Relaxed surfaces of MgBe2Te3 (Cmc21)

Miller indices refer to the conventional cell with roughly a = 12.6 Å, b = 7.2 Å, c = 6.8 Å. A slab's termination, or an adsorbate's site, needn't be the most stable one. Unless it was free, the lattice is the bulk crystal's, which may come from another functional.

A (313) slab (24 Be, 12 Mg and 36 Te atoms), relaxed in r2SCAN+rVV10 with the first 27 atoms held:
72
Lattice="12.5461 0 0 -6.2542 12.8122 0 0 0 25.8899" pbc="T T F"
Te -1.253 7.67 11.005
Te 7.314 8.123 11.041
Te 1.266 0.967 11.191
Te 3.346 7.809 11.238
Be -3.049 12.273 11.348
Be 1.075 12.359 11.294
Te 9.213 1.117 11.417
Mg 5.21 12.296 11.371
Te 5.244 0.803 11.614
Be 3.074 5.402 11.64
Be -1.05 5.316 11.693
Mg 7.361 5.413 11.67
Te 5.013 4.605 12.927
Te 1.035 5.058 12.963
Te 1.279 10.714 13.113
Te 9.613 4.743 13.16
Be 7.342 9.294 13.216
Mg -1.069 9.231 13.293
Be 3.218 9.208 13.27
Te -3.321 10.864 13.339
Te 5.257 10.55 13.536
Mg 1.082 2.348 13.592
Be 5.217 2.251 13.616
Be 9.341 2.337 13.562
Te 11.28 1.539 14.849
Te 7.302 1.992 14.885
Te 7.545 7.649 15.035
Te 3.822 0.866 7.225
Te 1.26 7.278 7.192
Te 10.279 1.232 7.382
Te -3.455 7.306 7.487
Te 5.226 7.051 7.665
Be 7.269 5.915 8.104
Be 3.09 6.126 8.075
Mg -1.053 6.249 8.205
Be -1.27 11.966 8.319
Be 3.309 12.078 8.31
Mg -4.934 12.442 8.398
Te 5.218 10.783 8.994
Te 1.034 11.365 9.004
Mg 5.085 2.338 9.238
Te 7.463 3.841 9.231
Be 9.53 2.401 9.319
Te -2.964 10.731 9.433
Te 3.001 4.207 9.506
Mg 1.144 8.576 9.65
Te -1.093 3.923 9.707
Be -3.242 8.315 9.69
Be 5.249 8.395 9.727
Be 1.039 3.016 9.962
Te 3.342 1.692 15.018
Be 9.451 6.09 15.232
Be 1.117 6.179 15.218
Mg 5.156 6.151 15.325
Te 2.939 7.827 15.257
Te -1.013 7.44 15.389
Be -3.324 12.156 15.534
Be 5.189 11.912 15.61
Mg 1.05 12.017 15.658
Mg -3.876 9.685 16.535
Be 3.268 3.488 16.611
Be 7.245 3.643 16.606
Mg -1.088 3.545 16.688
Te -5.306 11.915 16.925
Te -1.464 11.283 16.981
Be -0.513 9.06 17.13
Te 3.33 11.523 17.112
Te 1.324 4.712 17.158
Be 2.496 9.318 17.152
Te 9.153 4.858 17.316
Te 5.226 4.459 17.515
Te 0.994 8.708 18.789

A (023) slab (24 Be, 12 Mg and 36 Te atoms), relaxed in r2SCAN+rVV10 with the first 27 atoms held:
72
Lattice="12.5273 0 0 -6.2636 12.826 0 0 0 25.438" pbc="T T F"
Te 6.264 5.096 10.586
Te -2.302 5.256 11.006
Te 2.302 5.256 11.006
Mg 0 0.736 11.122
Be 4.117 0.828 11.142
Be 8.41 0.828 11.142
Te -3.962 12.003 11.215
Te 3.962 12.003 11.215
Te 0 12.451 11.175
Be -2.146 7.672 11.412
Be 2.146 7.672 11.412
Mg 6.264 7.73 11.485
Te 0 8.168 12.509
Te -3.962 8.327 12.929
Te 3.962 8.327 12.929
Mg 6.264 3.807 13.045
Te 3.962 2.248 13.138
Te 8.566 2.248 13.138
Te 0 2.696 13.098
Be 2.146 3.899 13.065
Be 10.381 3.899 13.065
Be -4.117 10.743 13.335
Be 4.117 10.743 13.335
Mg 0 10.801 13.409
Te 6.264 11.239 14.432
Te -2.302 11.399 14.852
Te 2.302 11.399 14.852
Te 0 6.094 7.119
Te 3.959 5.692 7.225
Te 8.568 5.692 7.225
Te -3.01 11.92 7.264
Te 3.01 11.92 7.264
Be -2.075 6.972 7.829
Be 2.075 6.972 7.829
Mg 6.264 7.023 7.914
Be 2.281 1.02 8.121
Be 10.247 1.02 8.121
Mg 6.264 0.38 8.308
Te 0 1.85 8.518
Te 4.094 2.228 9.104
Te 8.434 2.228 9.104
Te 6.264 9.521 9.13
Be -4.007 10.668 9.096
Be 4.007 10.668 9.096
Te -2.366 8.836 9.287
Te 2.366 8.836 9.287
Be 4.107 4.662 9.439
Be 8.42 4.662 9.439
Mg 0 4.578 9.459
Mg 0 9.805 10.174
Te -2.276 5.341 15.026
Te 2.276 5.341 15.026
Te 6.264 5.854 15.021
Be 4.039 7.051 15.066
Be 8.489 7.051 15.066
Be 4.118 1.041 15.333
Be 8.409 1.041 15.333
Mg 0 1.084 15.443
Mg 0 6.479 16.296
Mg 6.264 9.418 16.459
Be -2.061 9.676 16.465
Be 2.061 9.676 16.465
Te 6.264 1.156 16.592
Mg 6.264 3.756 16.654
Be -1.68 3.779 16.797
Be 1.68 3.779 16.797
Te 2.344 1.545 16.901
Te 10.184 1.545 16.901
Te -3.873 8.295 17.152
Te 3.873 8.295 17.152
Te 0 9.025 17.397
Te 0 4.545 18.284

A (113) slab (20 Be, 10 Mg and 30 Te atoms), relaxed in r2SCAN+rVV10 with the first 22 atoms held:
60
Lattice="7.2363 0 0 -3.5855 20.0124 0 0 0 24.7603" pbc="T T F"
Be 4.253 4.038 10.408
Te 0.753 15.526 10.581
Mg -0.603 13.105 10.782
Mg 0.625 2.181 11.113
Te -0.73 4.61 11.199
Be 3.005 11.227 11.427
Te 4.003 13.461 11.617
Be 4.145 0.16 11.811
Te 3.255 2.442 11.983
Be -0.516 9.205 12.159
Te 0.752 11.293 12.401
Te 6.505 0.192 12.508
Be -2.961 18.151 12.542
Te 4.361 9.627 12.715
Mg 3.004 7.206 12.915
Mg 0.647 16.295 13.247
Te -0.708 18.723 13.333
Be -0.624 5.328 13.561
Te 0.374 7.562 13.751
Be 4.167 14.274 13.945
Te 3.277 16.555 14.117
Be 3.091 3.306 14.292
Te 0.306 5.419 7.271
Te 3.274 14.378 7.609
Be 6.604 3.444 7.887
Te 4.233 3.311 8.052
Te -0.608 12.223 8.113
Be 4.265 12.406 8.185
Te 0.672 1.417 8.33
Be 3.031 1.405 8.563
Be 0.504 10.352 8.886
Te 2.905 10.544 9.021
Te 0.368 19.378 9.405
Be 0.538 5.96 9.527
Mg 4.229 8.211 9.53
Mg 3.087 19.402 9.651
Be 3.099 14.939 9.849
Te -0.31 8.339 9.871
Be -0.611 17.276 9.917
Te -2.906 17.103 10.299
Te 2.858 6.056 10.419
Te 4.37 5.416 14.522
Te -0.724 14.313 14.633
Be 0.611 12.236 14.663
Te 0.757 3.762 14.911
Mg 6.606 1.317 15.344
Mg 4.217 10.43 15.49
Te 2.827 12.963 15.566
Be -0.54 19.482 15.703
Te 3.986 1.72 15.935
Be 0.324 8.608 16.135
Be 2.985 17.96 16.124
Te -0.432 10.838 16.331
Mg 1.215 15.244 16.334
Mg 1.172 6.05 16.359
Be 4.484 6.875 16.423
Te -2.707 19.545 16.8
Te 2.759 8.417 16.998
Te 0.887 17.824 17.161
Te -0.859 7.142 17.755

A (111) slab (12 Be, 6 Mg and 18 Te atoms), relaxed in r2SCAN+rVV10 with the first 12 atoms held:
36
Lattice="7.2363 0 0 -3.6072 9.2566 0 0 0 27.582" pbc="T T F"
Te 3.255 5.02 11.773
Mg -0.625 1.754 11.913
Te 3.981 1.122 12.565
Be 4.253 7.09 12.635
Be 3.091 3.226 13.464
Te -0.73 6.582 13.468
Te 0.732 2.876 14.068
Be 0.538 8.547 14.216
Te 2.897 7.916 14.515
Be -0.624 4.683 15.045
Te 4.359 3.811 15.483
Mg 0.625 0.716 15.809
Te -0.069 0.529 7.098
Mg -1.654 8.022 7.794
Te 3.779 5.985 7.877
Be 0.683 2.245 8.513
Te 3.012 2.27 8.792
Be 2.97 8.114 8.771
Te 0.617 7.891 9.407
Be 4.109 4.291 9.552
Te -0.73 3.639 9.874
Be 2.972 0.473 10.418
Te -2.93 8.785 10.905
Mg 0.633 5.706 11.074
Mg 3.16 6.063 16.446
Te 3.253 0.023 16.468
Te 0.474 5.351 17.171
Be 4.124 2.181 17.312
Te 6.388 1.597 18.111
Be -0.343 7.501 18.174
Be 0.811 3.253 18.336
Te -2.723 7.082 18.773
Be 2.827 8.698 19.139
Te 2.819 2.794 19.416
Mg 2.411 5.512 19.646
Te 0.94 7.808 20.235
